Relaxed structures from a DFT study of interstitial O in Y2O3 (Ia-3)

They can include metastable forms, forms that only their symmetry keeps from distorting, and reference structures, such as a clean host or a free molecule. Many lattices were held, and may come from another functional. Learned potentials proposed many of the starting structures, and made any amorphous part.

A supercell with the defect (97 O and 64 Y atoms, charge -1, net moment 1 μB), relaxed in HSE06:
161
Lattice="0 -10.6089 -10.6089 -10.6089 10.6089 0 10.6089 0 -10.6089" pbc="T T T"
O 6.797 -6.694 -20.176
O 9.569 -9.122 -19.846
O 1.39 -1.043 -19.73
Y 7.608 -5.296 -18.576
Y -2.301 0.003 -18.581
Y 5.311 -2.658 -18.221
Y 0.002 2.658 -18.221
O 9.233 -6.337 -17.406
O 3.919 -4.26 -17.402
O -1.041 -1.487 -17.355
O 1.401 1.069 -17.434
O 6.345 -6.791 -17.299
O 1.036 -3.816 -17.298
O 6.796 -3.924 -16.951
O 3.804 -1.381 -16.95
O -1.487 1.394 -16.988
Y 0.019 0.003 -15.96
Y 7.957 -7.608 -15.917
Y -0.003 -5.293 -15.905
Y 5.299 -5.303 -15.914
Y 2.625 -2.997 -15.896
Y -2.651 -2.287 -15.948
Y -5.295 0.005 -15.908
Y 5.294 -0.008 -15.904
Y 2.656 2.31 -15.916
O 3.811 -6.685 -14.871
O -1.523 -3.917 -14.871
O 9.126 -3.917 -14.864
O 1.465 -1.377 -14.869
O -3.818 1.391 -14.893
O -1.394 -0.975 -14.617
O 1.049 1.503 -14.554
O 4.249 -3.813 -14.531
O -4.251 -1.495 -14.527
O 6.343 -1.493 -14.52
O -1.049 3.834 -14.539
O 3.927 -9.566 -14.427
O 6.685 -6.342 -14.425
O 1.357 -4.254 -14.419
O 3.921 1.047 -14.42
Y 5.32 -7.968 -13.613
Y -0.116 -2.599 -13.572
Y -2.283 -5.339 -13.252
Y 2.982 -5.301 -13.265
Y 2.287 0.002 -13.258
Y 7.601 -0.006 -13.255
Y -2.306 5.316 -13.263
Y -2.914 -0.034 -13.247
Y 0.007 -7.975 -12.909
Y -5.288 -2.658 -12.911
Y 5.289 -2.651 -12.908
Y 0.013 2.682 -12.924
O 1.397 -6.386 -12.098
O -3.896 -4.261 -12.104
O 6.68 -4.252 -12.102
O -6.675 -1.046 -12.097
O 3.922 -1.039 -12.101
O -1.405 1.225 -12.144
O 1.394 4.279 -12.087
O 4.272 -6.792 -11.992
O -0.953 -4.009 -12.015
O 1.082 -1.512 -12.012
O -1.627 -1.445 -12.014
O -4.262 1.486 -11.987
O 6.344 1.483 -11.991
O 4.259 3.806 -11.987
O -1.043 6.816 -11.989
O 1.503 -9.242 -11.652
O 3.806 -3.926 -11.655
O 1.453 1.365 -11.664
O -1.482 -6.745 -11.647
O -3.874 -1.379 -11.591
O 6.783 -1.381 -11.646
O -1.493 3.986 -11.641
Y -2.543 -3.001 -10.658
Y -0.178 -0.109 -10.712
Y 2.669 -7.615 -10.612
Y 0.019 -5.353 -10.594
Y -5.287 -5.299 -10.603
Y 5.298 -5.297 -10.613
Y -7.94 -2.302 -10.606
Y 2.627 -2.304 -10.608
Y -5.308 0.029 -10.598
Y 5.29 -0.004 -10.609
Y -2.653 2.339 -10.617
Y 7.954 2.286 -10.611
Y 2.632 2.98 -10.613
Y 0.004 5.318 -10.612
Y -2.656 7.612 -10.614
O -6.793 1.387 -9.554
O 3.806 1.376 -9.566
O -3.822 3.943 -9.559
O 1.505 6.687 -9.566
O -1.486 9.231 -9.589
O 1.499 -3.94 -9.547
O -1.53 -1.422 -9.372
O 1.081 -6.826 -9.215
O -4.259 -3.823 -9.225
O -6.348 -1.483 -9.222
O 4.244 -1.49 -9.23
O -1.075 1.47 -9.245
O 1.037 3.816 -9.231
O -4.264 6.806 -9.233
O -1.358 -4.285 -9.124
O 1.344 -1.055 -9.144
O 6.676 1.039 -9.122
O -3.933 1.063 -9.108
O -6.678 4.267 -9.118
O 3.921 4.255 -9.121
O -1.381 6.356 -9.121
Y -0.001 -2.65 -8.271
Y 5.299 2.65 -8.306
Y -5.3 2.662 -8.297
Y 0.005 7.957 -8.321
Y -7.599 0.001 -7.954
Y 2.97 -0.006 -7.973
Y -3.001 5.312 -7.959
Y 2.303 5.3 -7.955
Y 2.312 -5.307 -7.95
Y -2.32 0.005 -7.925
Y -0.009 2.639 -7.626
Y -5.315 7.961 -7.613
O -3.935 -1.048 -6.771
O 1.372 1.042 -6.793
O -1.385 4.258 -6.801
O -6.681 6.346 -6.787
O -3.931 9.568 -6.81
O 1.059 -3.818 -6.666
O -6.337 1.49 -6.679
O 4.25 1.486 -6.691
O -4.258 3.819 -6.682
O -1.031 -1.496 -6.618
O 3.805 -1.38 -6.354
O 1.482 3.921 -6.351
O -3.825 6.686 -6.365
O -1.48 1.388 -6.332
O -9.119 3.929 -6.34
Y 0.001 -5.301 -5.302
Y -2.653 -2.305 -5.289
Y -0.001 0.001 -5.29
Y 2.652 2.303 -5.309
Y -2.651 3 -5.305
Y -5.294 5.309 -5.3
Y -7.951 7.608 -5.297
O 1.497 -1.381 -4.253
O -3.814 1.374 -4.261
O -6.791 3.928 -4.26
O 1.058 1.485 -3.918
O -1.036 3.802 -3.927
O -6.34 6.795 -3.918
O -1.381 -1.042 -3.792
O -3.925 4.246 -3.817
O -9.221 6.348 -3.804
Y 0.006 -2.649 -2.997
Y -5.307 2.648 -3
Y 2.317 -0.005 -2.652
Y -7.596 5.305 -2.644
O -1.377 1.021 -1.491
O -9.549 9.113 -1.378
O -6.777 6.686 -1.043
Y -10.6 10.604 -0.003
